Relaxed structures: Fm-3m Ag(100) on I41/amd Mg2NF(001)

2 cells of Ag(100) on 1 of Mg2NF(001), with [010] along [100]; the film is strained by +1.8% and +1.8% in the plane and −2.5% along its normal. The learned potential PET-MAD placed the film on the substrate, for up to three pairs of terminations. DFT then relaxed up to 6 Å on each side of the interface, with the rest of the substrate held and the rest of the film rigid, and the same atoms of each slab alone.

The interface (Ag12F8Mg16N8), relaxed in r2SCAN+rVV10:
44
Lattice="4.1561 0 0 0 4.1561 0 0 0 43.2" pbc="T T F"
Mg 2.074 2.078 6.545
F 4.154 2.078 6.607
N 2.074 0 6.876
Mg 4.153 4.154 7.134
Mg 2.076 4.155 8.973
N 4.155 0 9.349
F 2.077 2.076 9.405
Mg 4.154 2.077 9.738
Mg 0 0 11.48
F 2.078 0 11.848
N 0 2.078 11.848
Mg 2.078 2.078 12.217
Mg 0 2.078 13.976
F 0 0 14.345
N 2.078 2.078 14.345
Mg 2.078 0 14.714
Mg 2.078 2.078 16.473
N 2.078 0 16.842
F 0 2.078 16.842
Mg 0 0 17.21
Mg 2.078 0 18.97
N 0 0 19.338
F 2.078 2.078 19.338
Mg 0 2.078 19.707
Mg 0.001 0.001 21.489
N 0.001 2.079 21.817
F 2.079 0.001 21.87
Mg 2.079 2.079 22.149
Mg 0.001 2.08 23.962
F 0.001 0.002 24.064
N 2.079 2.08 24.293
Mg 2.079 0.002 24.621
Ag 2.08 2.083 26.724
Ag 0.002 0.005 26.954
Ag 2.08 0.005 28.805
Ag 0.002 2.084 28.835
Ag 0.002 0.006 30.792
Ag 2.08 2.083 30.785
Ag 2.08 0.005 32.789
Ag 0.002 2.083 32.789
Ag 4.155 0.004 34.789
Ag 2.077 2.082 34.789
Ag 2.076 0.006 36.74
Ag 4.154 2.084 36.74

The strained slab of Fm-3m Ag(100) alone (Ag12), relaxed in r2SCAN+rVV10:
12
Lattice="4.1561 0 0 0 4.1561 0 0 0 23.04" pbc="T T F"
Ag 0.001 0.005 6.591
Ag 2.079 2.083 6.591
Ag 2.079 0.004 8.55
Ag 0.001 2.082 8.55
Ag 0.002 0.004 10.518
Ag 2.08 2.082 10.518
Ag 2.081 0.004 12.515
Ag 0.003 2.082 12.515
Ag 4.155 0.002 14.516
Ag 2.077 2.08 14.516
Ag 2.076 0.004 16.467
Ag 4.154 2.082 16.467
